Relaxed point defects in PdZn6O8 (Fm-3m)

Each is one defect in a periodic cell, named by the atoms that it adds and removes. Nearby atoms may have rearranged, and its site needn't be the most stable one. Unless it was free, the lattice is the bulk crystal's, which may come from another functional.

O in place of one Pd atom (O49Pd5Zn36, charge -5, atomic moments summing to 0.9 μB), loosely relaxed in r2SCAN:
90
Lattice="8.5403 4.2701 -4.2701 4.2701 -8.5403 -4.2701 -4.2701 -4.2701 -8.5403" pbc="T T T"
O 6.385 -6.364 -14.899
Zn 7.61 -7.792 -14.163
O 6.6 -4.173 -12.875
O 4.501 -2.186 -12.91
Pd 4.31 -8.365 -12.764
O 2.327 -8.344 -12.755
O 4.225 -6.361 -12.795
O 8.541 -6.289 -12.805
Zn 6.245 -6.111 -12.734
O 6.327 -8.24 -12.634
Zn 1.11 -11.326 -12.159
O -0.266 -4.444 -10.909
O 8.588 -4.267 -10.923
Zn 4.486 -1.855 -10.925
Zn 2.087 -8.682 -10.793
O 4.302 -8.349 -10.781
Zn 2.286 -4.174 -10.779
O 4.868 0.135 -10.795
O 2.368 -10.645 -10.679
Zn 6.455 -8.441 -10.667
Zn 0.055 -6.384 -10.733
Zn 8.613 -6.316 -10.728
O 2.19 -6.18 -10.676
O 6.362 -6.213 -10.652
Zn 6.463 -4.155 -10.694
O 6.599 -2.128 -10.691
O 0.091 -8.385 -10.626
Zn 4.277 -6.311 -10.601
O 4.308 -4.082 -10.552
O 2.715 -1.089 -10.551
O 1.208 -2.618 -10.536
Zn -0.574 -2.919 -9.608
O 10.503 -4.426 -8.801
Zn 2.223 -1.967 -8.75
O 2.034 -8.526 -8.666
O 8.48 -6.424 -8.706
Zn -2.068 -6.246 -8.678
O -1.854 -4.158 -8.665
Pd 0.045 -8.523 -8.639
O 0.032 -6.53 -8.601
Zn 2.169 -6.331 -8.614
O 6.354 -4.137 -8.56
O 8.732 -2.005 -8.572
O 6.695 -0.037 -8.572
Zn 6.471 -6.268 -8.508
O 4.337 -6.135 -8.533
O 2.366 -4.144 -8.491
Pd 4.348 -4.13 -8.547
O 4.356 -2.142 -8.543
Zn 6.494 -2.09 -8.533
Zn 10.812 -2.518 -8.388
O 0.234 -1.774 -8.301
Zn 9.429 -5.2 -7.336
O 4.28 -8.592 -6.607
O 2.164 -6.412 -6.607
O 4.381 -4.126 -6.566
O 8.653 0.011 -6.596
O 6.498 2.103 -6.585
Zn 2.294 -8.545 -6.526
O 6.415 -6.411 -6.484
Zn -1.74 -4.313 -6.521
Zn 4.337 -2.01 -6.474
Zn 6.507 0.058 -6.465
Zn 4.307 -6.565 -6.415
Zn 0.16 -6.475 -6.397
Zn 2.319 -4.306 -6.387
Zn 8.594 -2.087 -6.438
Zn 0.135 -2.029 -6.353
O 2.264 -2.021 -6.398
O 6.452 -1.973 -6.417
O 0.215 -4.274 -6.31
O 4.36 0.14 -6.317
Zn 6.339 -4.417 -6.204
O 8.353 -4.075 -6.23
O 4.044 -6.209 -4.535
Zn 6.865 2.213 -4.514
Zn -2.197 -2.218 -4.425
O 4.383 -1.881 -4.351
O 2.307 0.055 -4.386
Pd 0.153 -4.263 -4.31
O 2.122 -4.181 -4.346
O 0.092 -2.278 -4.327
Zn 2.247 -2.113 -4.337
Zn 6.435 -2.021 -4.307
Pd 4.293 0.123 -4.315
O 6.313 0.205 -4.312
Zn 2.358 -4.359 -2.313
O 2.183 -2.204 -2.259
Zn 1.929 -0.059 -2.275
Zn 0.119 -2.094 -2.19

Zn in place of one O atom (O47Pd6Zn37, charge +2), loosely relaxed in r2SCAN:
90
Lattice="8.5403 4.2701 -4.2701 4.2701 -8.5403 -4.2701 -4.2701 -4.2701 -8.5403" pbc="T T T"
Zn 6.4 -8.543 -15.039
Zn 8.495 -6.406 -14.961
O 6.372 -6.405 -14.942
Zn 2.01 -10.551 -12.806
Pd 4.242 -8.591 -12.815
O 6.243 -8.556 -12.833
O 2.25 -8.515 -12.801
O 4.252 -6.62 -12.819
Zn 6.393 -6.427 -12.825
Zn 10.654 -6.371 -12.787
O 8.527 -6.188 -12.808
O 6.509 -4.303 -12.828
Zn 6.279 -2.27 -12.822
O 4.292 -2.024 -12.82
O 4.243 -8.552 -10.815
Zn 2.22 -4.266 -10.765
O 8.486 -4.25 -10.826
O 4.288 0.007 -10.788
O 2.101 -10.69 -10.691
Zn 2.104 -8.537 -10.665
Zn 6.383 -8.535 -10.683
Zn -0.031 -6.454 -10.734
O 2.117 -6.388 -10.664
Zn 4.264 -6.43 -10.679
O 6.392 -6.42 -10.69
Zn 6.373 -4.282 -10.685
O 2.113 -2.162 -10.652
Zn 4.244 -2.114 -10.7
O 6.37 -2.106 -10.704
Zn 8.52 -6.364 -10.645
O -0.098 -4.272 -10.64
Zn 10.66 -4.273 -10.572
Zn 8.504 -2.189 -10.623
O -0.023 -8.527 -10.541
O 4.273 -4.28 -10.537
Zn 6.277 0.007 -10.543
O -0.108 -6.365 -8.55
Zn 6.376 -6.405 -8.551
O 8.487 -1.988 -8.563
Pd -0.037 -8.488 -8.544
O 1.96 -8.519 -8.521
O 8.492 -6.552 -8.528
Zn 2.215 -6.491 -8.534
O 4.272 -6.266 -8.541
Pd -4.07 -4.27 -8.542
Zn 0.126 -4.267 -8.545
O 2.165 -4.276 -8.536
Pd 4.229 -4.273 -8.541
O 6.2 -4.271 -8.542
O 10.587 -4.277 -8.536
O 4.271 -2.276 -8.535
O -0.092 -2.172 -8.541
Zn 10.659 -2.242 -8.539
Zn 6.372 -2.128 -8.531
Zn 2.219 -2.048 -8.545
O 6.51 0.015 -8.511
O 8.525 -0.004 -6.626
Zn 8.513 -6.341 -6.472
O 4.27 -4.271 -6.547
Zn 8.519 -2.168 -6.45
O 2.104 -6.389 -6.426
Zn 4.241 -6.427 -6.384
O 6.377 -6.432 -6.377
O -0.101 -4.264 -6.447
Zn 6.376 -4.261 -6.407
Zn -0.031 -2.079 -6.36
O 2.118 -2.146 -6.422
Zn 4.265 -2.136 -6.384
O 6.392 -2.124 -6.395
Zn 6.395 0.012 -6.387
Zn 10.655 -0.027 -6.444
O 6.373 2.131 -6.407
Zn 8.497 2.149 -6.408
O 4.292 -8.544 -6.293
Zn 2.213 -4.279 -6.32
O 8.494 -4.286 -6.261
O 4.255 0.005 -6.192
O 4.287 -6.519 -4.27
Pd -0.035 -4.27 -4.325
O 1.962 -4.293 -4.295
O -0.026 -2.273 -4.289
Zn 2.105 -2.148 -4.277
Zn 6.383 -2.129 -4.277
O 4.246 -1.997 -4.261
O 2.251 -0.011 -4.298
O 6.243 0.021 -4.257
Zn 6.4 2.227 -4.27
Pd 4.243 0.002 -4.221
Zn 2.013 -0.006 -2.26
O 2.101 -2.126 -2.128

Zn in place of one O atom (O47Pd6Zn37, charge +4), loosely relaxed in r2SCAN:
90
Lattice="8.5403 4.2701 -4.2701 4.2701 -8.5403 -4.2701 -4.2701 -4.2701 -8.5403" pbc="T T T"
O 6.375 -6.433 -14.971
Zn 6.384 -8.545 -14.916
Zn 8.496 -6.381 -14.943
Zn 2.005 -10.491 -12.81
Pd 4.24 -8.594 -12.816
O 6.239 -8.562 -12.809
O 2.246 -8.506 -12.814
O 4.258 -6.626 -12.819
Zn 6.381 -6.422 -12.809
Zn 10.65 -6.372 -12.792
O 8.534 -6.189 -12.817
O 6.504 -4.313 -12.832
Zn 6.279 -2.325 -12.819
O 4.267 -1.987 -12.817
O 4.225 -8.559 -10.822
Zn 2.22 -4.275 -10.754
O 8.492 -4.249 -10.817
O 4.264 0.005 -10.826
O 2.079 -10.735 -10.746
Zn 2.107 -8.511 -10.67
Zn 6.381 -8.538 -10.681
Zn -0.032 -6.44 -10.728
O 2.118 -6.386 -10.663
Zn 4.267 -6.431 -10.678
O 6.398 -6.42 -10.692
Zn 8.518 -6.389 -10.655
Zn 6.381 -4.298 -10.671
Zn 10.642 -4.266 -10.7
O 2.132 -2.135 -10.68
Zn 4.251 -2.146 -10.664
O 6.354 -2.061 -10.749
O -0.088 -4.269 -10.63
Zn 8.499 -2.181 -10.632
O -0.04 -8.521 -10.543
O 4.282 -4.278 -10.539
Zn 6.278 0.006 -10.489
O 1.955 -8.522 -8.553
Zn 6.392 -6.393 -8.567
O 8.494 -1.996 -8.565
Pd -0.042 -8.489 -8.548
Zn 2.222 -6.483 -8.545
O 8.505 -6.536 -8.515
O -0.1 -6.365 -8.544
O 4.282 -6.271 -8.538
Zn 0.158 -4.271 -8.542
O 2.183 -4.277 -8.535
Pd 4.244 -4.274 -8.541
O 6.215 -4.273 -8.54
O 10.872 -4.271 -8.542
O 4.28 -2.276 -8.534
O -0.084 -2.182 -8.542
Zn 2.219 -2.059 -8.536
Zn 6.381 -2.143 -8.516
Zn 10.643 -2.113 -8.547
O 6.505 0.019 -8.5
O 8.532 0.003 -6.623
O 4.28 -4.276 -6.543
O 2.117 -6.414 -6.402
Zn 4.253 -6.402 -6.412
Zn 8.51 -6.366 -6.448
O -0.093 -4.269 -6.447
Zn 6.391 -4.247 -6.419
Zn 8.517 -2.162 -6.428
Zn -0.031 -2.083 -6.371
O 2.119 -2.147 -6.424
Zn 4.268 -2.136 -6.38
O 6.398 -2.123 -6.395
Zn 6.383 -0.005 -6.391
Zn 10.651 -0.022 -6.44
Zn 8.496 2.129 -6.432
O 6.376 2.16 -6.38
O 4.259 -8.545 -6.256
O 6.356 -6.484 -6.327
Zn 2.222 -4.266 -6.329
O 8.506 -4.3 -6.277
O 4.261 0.006 -6.187
O 4.256 -6.558 -4.268
Pd -0.039 -4.265 -4.322
O 1.956 -4.261 -4.29
O -0.042 -2.27 -4.293
Zn 2.108 -2.142 -4.3
Zn 6.381 -2.131 -4.274
O 4.227 -1.991 -4.252
O 2.246 0.003 -4.307
O 6.24 -0.004 -4.251
Zn 6.384 2.103 -4.269
Pd 8.537 4.267 -4.271
Pd 4.24 0.003 -4.219
Zn 2.007 -0.003 -2.323
O 2.077 -2.072 -2.083

Zn in place of one O atom (O47Pd6Zn37, charge -2), loosely relaxed in r2SCAN:
90
Lattice="8.5403 4.2701 -4.2701 4.2701 -8.5403 -4.2701 -4.2701 -4.2701 -8.5403" pbc="T T T"
Zn 6.458 -8.53 -15.049
O 6.372 -6.39 -14.923
O 6.288 -8.562 -12.85
Zn 1.936 -10.565 -12.805
Pd 4.26 -8.575 -12.825
O 2.238 -8.529 -12.804
Zn 2.162 -6.408 -12.816
O 4.269 -6.388 -12.804
Zn 6.376 -6.42 -12.83
Zn 10.637 -6.372 -12.791
O 8.499 -6.258 -12.83
O 6.514 -4.261 -12.813
O 4.12 -2.363 -12.813
Zn 6.164 -2.245 -12.818
O 4.272 -8.537 -10.792
Zn -0.029 -6.473 -10.751
O 8.508 -4.272 -10.802
Zn 4.231 -2.107 -10.777
Zn -0.035 -10.685 -10.747
Zn 2.129 -8.53 -10.662
Zn 6.401 -8.528 -10.72
O 2.1 -6.399 -10.673
Zn 4.256 -6.409 -10.717
O 6.405 -6.405 -10.675
Zn 8.533 -6.389 -10.673
O -0.087 -4.294 -10.737
Zn 2.171 -4.254 -10.747
Zn 6.367 -4.28 -10.681
O 4.341 -0.001 -10.737
O 2.126 -10.637 -10.627
Zn 10.747 -4.272 -10.557
O 2.073 -2.152 -10.636
O 6.394 -2.174 -10.636
Zn 8.523 -2.234 -10.585
Zn 6.315 -0.003 -10.561
O -0.004 -8.512 -10.519
O 4.239 -4.286 -10.522
O 4.234 -2.27 -8.552
Zn 2.129 -2.098 -8.561
Pd 8.503 0.003 -8.553
Pd -0.025 -8.498 -8.527
O 1.998 -8.512 -8.499
O 8.518 -6.552 -8.538
Zn 2.168 -6.455 -8.527
O -0.047 -6.351 -8.539
Zn 6.354 -6.405 -8.549
O 4.244 -6.272 -8.546
Pd -3.54 -4.264 -8.539
Zn -0.264 -4.322 -8.535
O 2.166 -4.283 -8.54
Pd 4.227 -4.272 -8.543
O 6.23 -4.269 -8.542
O 10.656 -4.266 -8.535
O -0.12 -2.328 -8.542
Zn 10.706 -2.236 -8.53
Zn 6.36 -2.134 -8.528
O 8.524 -1.995 -8.526
O 6.504 -0.011 -8.505
O 4.242 -4.246 -6.555
O 8.521 0.015 -6.578
Zn 8.505 -6.324 -6.456
O 2.097 -6.4 -6.429
O 6.384 -6.374 -6.446
O -0.089 -4.293 -6.358
Zn 2.168 -4.292 -6.351
Zn 6.382 -4.256 -6.408
Zn -0.035 -2.073 -6.376
O 2.089 -2.141 -6.432
Zn 4.251 -2.124 -6.417
O 6.388 -2.133 -6.407
Zn 8.533 -2.147 -6.387
Zn 6.417 0.02 -6.363
O 6.359 2.138 -6.441
O 4.344 -8.545 -6.348
Zn 4.238 -6.423 -6.304
O 8.506 -4.272 -6.294
O 4.258 -0.01 -6.277
Zn 8.499 2.152 -6.317
O 4.157 -6.205 -4.26
O 1.949 -4.252 -4.301
O -0.038 -2.268 -4.279
Zn 2.072 -2.126 -4.286
O 4.24 -2.02 -4.295
O 2.232 -0.003 -4.314
Pd 4.238 -0.011 -4.27
O 6.217 -0.022 -4.262
Zn 6.415 2.253 -4.268
Zn 2.129 -4.295 -2.175
O 2.126 -2.174 -2.175
Zn 2.048 0 -2.245

Zn in place of one O atom (O47Pd6Zn37, charge +3, atomic moments summing to 0.8 μB), loosely relaxed in r2SCAN:
90
Lattice="8.5403 4.2701 -4.2701 4.2701 -8.5403 -4.2701 -4.2701 -4.2701 -8.5403" pbc="T T T"
Zn 6.396 -8.545 -14.966
O 6.368 -6.418 -14.954
Zn 8.492 -6.396 -14.952
Zn 1.996 -10.512 -12.81
Pd 4.242 -8.582 -12.817
O 6.24 -8.561 -12.819
O 2.25 -8.508 -12.807
O 4.256 -6.62 -12.817
Zn 6.388 -6.424 -12.818
Zn 10.652 -6.373 -12.789
O 8.531 -6.191 -12.815
O 6.51 -4.307 -12.828
Zn 6.268 -2.301 -12.822
O 4.27 -2.012 -12.815
O 4.234 -8.559 -10.823
Zn 2.222 -4.27 -10.761
O 8.492 -4.247 -10.822
O 4.267 0.003 -10.802
O 2.087 -10.718 -10.727
Zn 2.106 -8.524 -10.669
Zn 6.382 -8.536 -10.683
Zn -0.034 -6.443 -10.728
O 2.12 -6.387 -10.663
Zn 4.268 -6.431 -10.678
O 6.399 -6.419 -10.692
Zn 8.521 -6.379 -10.652
Zn 6.381 -4.289 -10.678
O 2.121 -2.152 -10.662
Zn 4.248 -2.135 -10.678
O 6.364 -2.074 -10.737
O -0.091 -4.27 -10.636
Zn 10.655 -4.269 -10.645
Zn 8.502 -2.182 -10.631
O -0.033 -8.52 -10.54
O 4.281 -4.28 -10.535
Zn 6.267 0.009 -10.512
Zn 6.387 -6.399 -8.559
O 8.493 -1.991 -8.566
Pd -0.038 -8.5 -8.546
O 1.958 -8.523 -8.541
Zn 2.223 -6.491 -8.54
O 8.501 -6.544 -8.518
O -0.096 -6.366 -8.549
O 4.281 -6.268 -8.539
Pd -4.209 -4.274 -8.543
Zn 0.153 -4.27 -8.544
O 2.185 -4.276 -8.537
Pd 4.257 -4.274 -8.539
O 6.219 -4.272 -8.541
O 10.721 -4.275 -8.538
O 4.28 -2.278 -8.533
O -0.087 -2.177 -8.542
Zn 10.654 -2.168 -8.544
Zn 2.221 -2.052 -8.541
Zn 6.381 -2.135 -8.524
O 6.51 0.016 -8.506
O 8.53 0.002 -6.623
Zn 8.514 -6.358 -6.455
O 4.279 -4.273 -6.545
O 2.108 -6.395 -6.419
Zn 4.245 -6.415 -6.397
O -0.093 -4.264 -6.448
Zn 6.386 -4.254 -6.413
Zn 8.519 -2.162 -6.436
Zn -0.034 -2.084 -6.369
O 2.12 -2.148 -6.425
Zn 4.269 -2.135 -6.381
O 6.398 -2.122 -6.395
Zn 6.389 0.004 -6.389
Zn 10.653 -0.025 -6.44
O 6.369 2.142 -6.395
Zn 8.493 2.142 -6.417
O 4.264 -8.544 -6.279
O 6.369 -6.467 -6.344
Zn 2.221 -4.272 -6.322
O 8.501 -4.295 -6.269
O 4.257 0.004 -6.193
O 4.262 -6.534 -4.267
Pd -0.038 -4.266 -4.316
O 1.958 -4.273 -4.29
O -0.034 -2.272 -4.293
Zn 2.106 -2.144 -4.289
Zn 6.382 -2.129 -4.276
O 4.235 -1.991 -4.253
O 2.249 -0.005 -4.305
O 6.24 0.006 -4.252
Zn 6.397 2.152 -4.268
Pd 4.241 0.003 -4.232
Zn 1.997 -0.003 -2.301
O 2.087 -2.089 -2.098

Zn in place of one O atom (O47Pd6Zn37, charge +1, atomic moments summing to 0.9 μB), loosely relaxed in r2SCAN:
90
Lattice="8.5403 4.2701 -4.2701 4.2701 -8.5403 -4.2701 -4.2701 -4.2701 -8.5403" pbc="T T T"
Zn 6.391 -8.54 -15.04
Zn 8.494 -6.405 -14.954
O 6.374 -6.404 -14.947
Zn 2.019 -10.552 -12.808
Pd 4.239 -8.583 -12.813
O 6.246 -8.557 -12.839
O 2.24 -8.513 -12.798
O 4.255 -6.563 -12.809
Zn 6.392 -6.427 -12.823
Zn 10.643 -6.379 -12.791
O 8.521 -6.236 -12.819
O 6.505 -4.302 -12.822
Zn 6.286 -2.267 -12.819
O 4.294 -2.021 -12.818
O 4.245 -8.551 -10.806
Zn 2.211 -4.266 -10.762
O 8.49 -4.258 -10.822
O 4.292 0.005 -10.792
O 2.103 -10.693 -10.695
Zn 2.106 -8.536 -10.666
Zn 6.39 -8.535 -10.686
Zn -0.032 -6.452 -10.734
O 2.112 -6.386 -10.661
Zn 4.265 -6.424 -10.691
O 6.393 -6.419 -10.687
Zn 8.525 -6.398 -10.666
Zn 6.381 -4.286 -10.679
O 2.111 -2.16 -10.654
Zn 4.244 -2.115 -10.699
O 6.373 -2.107 -10.704
O -0.099 -4.269 -10.625
Zn 10.655 -4.277 -10.572
Zn 8.505 -2.193 -10.62
O -0.027 -8.525 -10.546
O 4.271 -4.273 -10.54
Zn 6.285 0.005 -10.545
Zn 6.38 -6.403 -8.555
O 8.491 -1.991 -8.555
Pd -0.033 -8.496 -8.543
O 1.971 -8.524 -8.526
Zn 2.21 -6.494 -8.533
O 8.488 -6.546 -8.53
O -0.1 -6.358 -8.546
O 4.269 -6.267 -8.545
Pd -4.063 -4.269 -8.544
Zn 0.112 -4.271 -8.541
O 2.168 -4.276 -8.536
Pd 4.237 -4.27 -8.545
O 6.225 -4.27 -8.543
O 10.576 -4.277 -8.536
O 4.269 -2.273 -8.54
O -0.096 -2.188 -8.543
Zn 10.656 -2.241 -8.535
Zn 2.209 -2.05 -8.546
Zn 6.381 -2.134 -8.527
O 6.505 0.009 -8.511
O 8.521 0.006 -6.577
Zn 8.51 -6.341 -6.471
O -0.097 -4.268 -6.453
O 4.267 -4.267 -6.547
O 2.108 -6.391 -6.423
Zn 4.243 -6.424 -6.387
O 6.372 -6.43 -6.381
Zn 6.38 -4.257 -6.409
Zn -0.032 -2.079 -6.362
O 2.112 -2.15 -6.425
Zn 4.265 -2.122 -6.389
O 6.393 -2.128 -6.395
Zn 8.524 -2.147 -6.415
Zn 6.392 0.01 -6.386
Zn 10.643 -0.023 -6.435
O 6.374 2.135 -6.409
Zn 8.494 2.143 -6.408
O 4.293 -8.543 -6.295
Zn 2.208 -4.279 -6.319
O 8.489 -4.284 -6.267
O 4.257 -0.005 -6.25
O 4.292 -6.518 -4.27
Pd -0.035 -4.269 -4.317
O 1.97 -4.288 -4.289
O -0.029 -2.267 -4.289
Zn 2.105 -2.146 -4.278
Zn 6.39 -2.126 -4.277
O 4.246 -2.007 -4.261
O 2.241 -0.015 -4.3
O 6.247 0.026 -4.256
Zn 6.391 2.227 -4.273
Pd 4.241 0.001 -4.232
Zn 2.019 -0.005 -2.26
O 2.103 -2.121 -2.123

Zn in place of one Pd atom (O48Pd5Zn37, charge -2), loosely relaxed in r2SCAN:
90
Lattice="8.5403 4.2701 -4.2701 4.2701 -8.5403 -4.2701 -4.2701 -4.2701 -8.5403" pbc="T T T"
Zn 6.458 -8.535 -15
O 6.388 -6.387 -14.93
Zn 2.087 -10.731 -12.808
O 2.276 -8.535 -12.807
Pd 4.269 -8.542 -12.808
O 6.263 -8.535 -12.808
O 4.269 -6.539 -12.802
Zn 6.42 -6.408 -12.823
O 8.539 -6.261 -12.815
O 6.547 -4.267 -12.806
O 4.27 -2.087 -12.815
O 4.274 -8.529 -10.807
O -0.004 -4.275 -10.827
O 8.547 -4.273 -10.815
Zn 0.002 -10.723 -10.726
O 2.156 -10.658 -10.657
Zn 2.122 -8.551 -10.68
Zn -0.007 -6.399 -10.666
O 2.132 -6.401 -10.679
Zn 4.271 -6.401 -10.672
O 6.411 -6.406 -10.673
Zn 8.551 -6.394 -10.671
Zn 2.141 -4.258 -10.691
Zn 6.403 -4.263 -10.684
O 2.115 -2.152 -10.662
O 6.419 -2.156 -10.657
Zn 4.269 -2.077 -10.735
O 4.269 0.001 -10.727
O 0.004 -8.542 -10.534
O 4.27 -4.272 -10.535
Zn 2.14 -2.122 -8.556
Pd 0.002 -8.536 -8.539
O 1.996 -8.533 -8.538
O 8.546 -6.556 -8.548
O -0.005 -6.544 -8.544
Zn -2.185 -6.355 -8.541
Zn 2.138 -6.411 -8.536
Zn 6.401 -6.418 -8.53
O 4.271 -6.265 -8.543
O -2.181 -4.271 -8.544
O 2.275 -4.266 -8.546
Pd 4.269 -4.275 -8.539
O 6.266 -4.274 -8.538
O 10.725 -4.273 -8.542
O 4.27 -2.28 -8.541
Zn 6.404 -2.128 -8.549
O -0.005 -1.988 -8.538
O 8.549 -1.996 -8.541
O 6.548 -0.008 -8.547
Zn -2.185 -4.272 -6.459
O 4.271 -4.268 -6.546
O 8.539 0.001 -6.548
Zn 2.188 -8.54 -6.358
O 4.274 -8.542 -6.359
Zn 0 -6.405 -6.408
O 2.123 -6.385 -6.427
O 6.426 -6.39 -6.423
Zn 8.541 -6.404 -6.409
Zn 2.138 -4.277 -6.399
Zn 6.4 -4.283 -6.393
Zn -0.008 -2.148 -6.414
O 2.131 -2.135 -6.412
Zn 4.271 -2.139 -6.413
O 6.411 -2.139 -6.407
Zn 8.551 -2.143 -6.42
Zn 2.136 0 -6.407
Zn 6.42 0.01 -6.405
O 6.388 2.117 -6.429
Zn 4.272 -6.463 -6.349
O -0.005 -4.268 -6.268
O 8.546 -4.265 -6.259
O 4.268 -0.01 -6.277
Zn 2.187 -6.459 -4.275
O 4.274 -6.455 -4.27
Pd 0.003 -4.271 -4.272
O 1.997 -4.275 -4.278
O 0.005 -2.278 -4.27
Zn -2.134 -2.135 -4.273
Zn 2.124 -2.134 -4.262
Zn 6.406 -2.135 -4.273
O 4.275 -2.007 -4.284
O 2.277 -0.006 -4.278
Pd 4.27 -0.008 -4.275
O 6.265 -0.005 -4.279
Zn 6.458 2.188 -4.278
O 2.156 -2.156 -2.155
Zn 2.136 -4.271 -2.137
Zn 0.002 -2.087 -2.09
Zn 2.085 -0.006 -2.085
Zn 0.002 -0.001 -0.003

Pd in place of one O atom (O47Pd7Zn36, charge +2), loosely relaxed in r2SCAN:
90
Lattice="8.5403 4.2701 -4.2701 4.2701 -8.5403 -4.2701 -4.2701 -4.2701 -8.5403" pbc="T T T"
O 6.432 -6.434 -14.969
Zn 6.43 -8.545 -14.928
Zn 8.543 -6.391 -14.923
Zn 2.038 -10.469 -12.809
Pd 4.266 -8.552 -12.82
O 6.267 -8.559 -12.816
O 2.269 -8.486 -12.815
O 4.289 -6.556 -12.818
Zn 2.146 -6.38 -12.807
Zn 6.411 -6.424 -12.809
O 8.571 -6.257 -12.801
O 6.543 -4.325 -12.817
Zn 6.308 -2.337 -12.817
O 4.328 -1.996 -12.809
O 4.261 -8.536 -10.822
O -0.035 -4.263 -10.769
O 8.544 -4.271 -10.803
O 4.329 -0.001 -10.814
O 2.13 -10.681 -10.684
Zn -0.006 -6.434 -10.715
O 2.124 -6.396 -10.67
Zn 4.273 -6.403 -10.68
O 6.411 -6.412 -10.684
Zn 8.545 -6.404 -10.671
Zn 2.143 -4.275 -10.673
Zn 6.41 -4.299 -10.655
Zn 4.262 -2.155 -10.656
O 2.15 -2.122 -10.689
O 6.397 -2.121 -10.689
Zn 2.156 -8.507 -10.64
Zn 8.533 -2.173 -10.638
O 0.002 -8.539 -10.533
O 4.276 -4.273 -10.54
Zn 6.308 0.007 -10.473
Zn 6.407 -6.382 -8.57
Zn 2.156 -10.636 -8.508
Pd -0.001 -8.528 -8.532
O 1.998 -8.518 -8.527
O -0.036 -6.502 -8.536
O 8.544 -6.53 -8.539
Zn 2.14 -6.403 -8.539
O 4.271 -6.269 -8.542
Pd -4.118 -4.273 -8.537
Pd -1.071 -4.27 -8.541
O 2.256 -4.271 -8.538
Pd 4.264 -4.27 -8.542
O 6.26 -4.269 -8.541
O 10.979 -4.273 -8.537
O 4.275 -2.271 -8.537
Zn 6.41 -2.155 -8.512
Zn 2.143 -2.137 -8.535
O -0.032 -2.041 -8.547
O 8.543 -2.006 -8.54
O 6.544 0.007 -8.484
O 8.571 -0.01 -6.553
O 4.272 -4.267 -6.542
Zn 2.161 -8.54 -6.405
O 2.145 -6.424 -6.386
Zn 4.268 -6.386 -6.423
O 6.397 -6.417 -6.393
Zn 8.539 -6.368 -6.442
Zn 2.141 -4.271 -6.407
Zn 6.407 -4.24 -6.428
Zn -0.006 -2.095 -6.376
O 2.124 -2.14 -6.413
Zn 4.273 -2.13 -6.406
O 6.411 -2.126 -6.397
Zn 8.545 -2.139 -6.406
Zn 2.146 -0.002 -6.43
Zn 6.412 -0.001 -6.384
Zn 8.543 2.112 -6.419
O 6.432 2.157 -6.375
O 4.328 -8.542 -6.261
O -0.039 -4.274 -6.308
O 8.545 -4.271 -6.28
O 4.29 0.008 -6.254
O 4.328 -6.549 -4.268
Zn 2.16 -6.405 -4.271
Pd 0 -4.277 -4.282
O 1.998 -4.283 -4.293
O 0.002 -2.277 -4.271
Zn 2.156 -2.17 -4.303
O 4.261 -1.988 -4.273
O 2.269 0.005 -4.325
Pd 4.268 0.01 -4.259
Zn 6.429 2.118 -4.265
O 6.267 0.005 -4.249
Zn 2.037 0 -2.342
Zn 2.156 -4.302 -2.175
O 2.13 -2.126 -2.129

Pd in place of one O atom (O47Pd7Zn36, charge +4), loosely relaxed in r2SCAN:
90
Lattice="8.5403 4.2701 -4.2701 4.2701 -8.5403 -4.2701 -4.2701 -4.2701 -8.5403" pbc="T T T"
O 6.359 -6.433 -14.966
Zn 8.495 -6.386 -14.953
Zn 6.401 -8.549 -14.905
Zn 1.993 -10.513 -12.809
Pd 4.23 -8.599 -12.814
O 6.231 -8.578 -12.807
O 2.238 -8.519 -12.812
O 4.255 -6.64 -12.82
Zn 6.371 -6.429 -12.811
Zn 10.645 -6.373 -12.793
O 8.528 -6.183 -12.827
O 6.492 -4.306 -12.84
Zn 6.272 -2.302 -12.821
O 4.266 -1.989 -12.826
O 2.109 -10.746 -10.754
O 4.226 -8.553 -10.821
Zn -0.008 -6.48 -10.754
O 8.482 -4.247 -10.83
O 6.37 -2.053 -10.762
O 4.261 0.013 -10.824
Zn 2.118 -8.516 -10.663
Zn 6.388 -8.542 -10.687
O 2.126 -6.406 -10.681
Zn 4.263 -6.431 -10.657
O 6.404 -6.428 -10.705
Zn 2.186 -4.277 -10.692
Zn 6.372 -4.297 -10.665
Zn 4.243 -2.153 -10.661
O 2.136 -2.117 -10.698
Zn 8.513 -6.37 -10.64
O -0.001 -4.253 -10.607
Zn 8.509 -2.206 -10.606
O -0.047 -8.541 -10.55
O 4.286 -4.28 -10.54
Zn 6.269 0.002 -10.513
Pd -0.052 -8.496 -8.556
O 1.943 -8.517 -8.559
Zn 6.386 -6.39 -8.564
O -0.04 -6.347 -8.567
O 8.484 -1.987 -8.556
O 8.498 -6.541 -8.524
Zn 2.17 -6.422 -8.548
O 4.284 -6.276 -8.533
Pd -4.26 -4.27 -8.543
Pd -0.282 -4.266 -8.545
O 2.271 -4.277 -8.537
Pd 4.274 -4.276 -8.538
O 6.275 -4.276 -8.536
O 10.879 -4.271 -8.544
O 4.283 -2.273 -8.534
O 0.013 -2.209 -8.52
Zn 2.187 -2.12 -8.533
Zn 6.371 -2.15 -8.515
O 6.491 0.022 -8.509
O 8.524 0.019 -6.632
Zn 8.53 -6.334 -6.481
O -0.025 -4.293 -6.468
O 4.28 -4.28 -6.537
Zn 2.115 -8.532 -6.442
O 2.11 -6.427 -6.394
Zn 4.238 -6.395 -6.421
Zn 2.17 -4.266 -6.391
Zn 6.384 -4.252 -6.419
Zn 4.263 -2.157 -6.379
Zn 8.511 -2.176 -6.442
O 2.128 -2.132 -6.399
O 6.402 -2.112 -6.383
Zn 6.373 -0.004 -6.385
Zn 10.646 -0.025 -6.444
Zn 8.497 2.142 -6.431
O 6.361 2.157 -6.384
O 4.252 -8.545 -6.261
O 6.383 -6.499 -6.304
O 8.497 -4.299 -6.27
Zn -0.008 -2.055 -6.334
O 4.259 0.002 -6.175
O 4.246 -6.552 -4.268
Zn 2.112 -6.376 -4.282
Pd -0.056 -4.261 -4.319
O 1.941 -4.259 -4.296
O -0.051 -2.266 -4.284
Zn 2.12 -2.149 -4.293
Zn 6.387 -2.124 -4.269
O 2.24 0.006 -4.294
Zn 6.404 2.092 -4.267
O 4.229 -1.991 -4.249
Pd 4.232 0.002 -4.221
O 6.233 -0.004 -4.236
Zn 1.998 0 -2.298
O 2.104 -2.062 -2.082
